Relaxed crystal structures

La3CoCu (P-1), relaxed in r2SCAN:
{"group": "P-1", "cell": {"a": 6.465, "b": 6.263, "c": 7.709, "alpha": 88.36, "beta": 73.94, "gamma": 65.63}, "sites": [["La", "2i", -0.0229, 0.0423, 0.2812], ["La", "2i", 0.3254, 0.2346, 0.8464], ["La", "2i", 0.3345, 0.4217, 0.3608], ["Co", "2i", 0.3685, 0.9123, 0.4739], ["Cu", "2i", 0.3162, 0.6828, 0.9897]]}

ScCoGe3 (Cmmm), relaxed in r2SCAN:
{"group": "Cmmm", "cell": {"a": 3.98, "b": 21.318, "c": 3.948}, "sites": [["Sc", "4i", 0, 0.168, 0], ["Co", "4j", 0, 0.3885, 0.5], ["Ge", "4i", 0, 0.4421, 0], ["Ge", "4j", 0, 0.0585, 0.5], ["Ge", "4j", 0, 0.2848, 0.5]]}

Tb3CoNi (C2/m), relaxed in r2SCAN:
{"group": "C2/m", "cell": {"a": 13.349, "b": 3.629, "c": 9.583, "beta": 104.9}, "sites": [["Tb", "4i", 0.0971, 0, 0.1773], ["Tb", "4i", 0.3544, 0, 0.1366], ["Tb", "4i", 0.3675, 0, 0.5031], ["Co", "4i", 0.2435, 0, 0.7213], ["Ni", "4i", 0.0368, 0, 0.6419]]}

TmCoGa3 (Pnma), relaxed in r2SCAN:
{"group": "Pnma", "cell": {"a": 8.072, "b": 4.004, "c": 10.3}, "sites": [["Tm", "4c", 0.2003, 0.25, 0.0151], ["Co", "4c", 0.1116, 0.25, 0.3535], ["Ga", "4c", 0.0535, 0.25, 0.5846], ["Ga", "4c", 0.3529, 0.25, 0.7186], ["Ga", "4c", 0.3915, 0.25, 0.2942]]}

HfCoSi3 (Cmmm), relaxed in r2SCAN:
{"group": "Cmmm", "cell": {"a": 3.818, "b": 20.381, "c": 3.752}, "sites": [["Hf", "4i", 0, 0.1713, 0], ["Co", "4j", 0, 0.3866, 0.5], ["Si", "4i", 0, 0.442, 0], ["Si", "4j", 0, 0.0584, 0.5], ["Si", "4j", 0, 0.2823, 0.5]]}
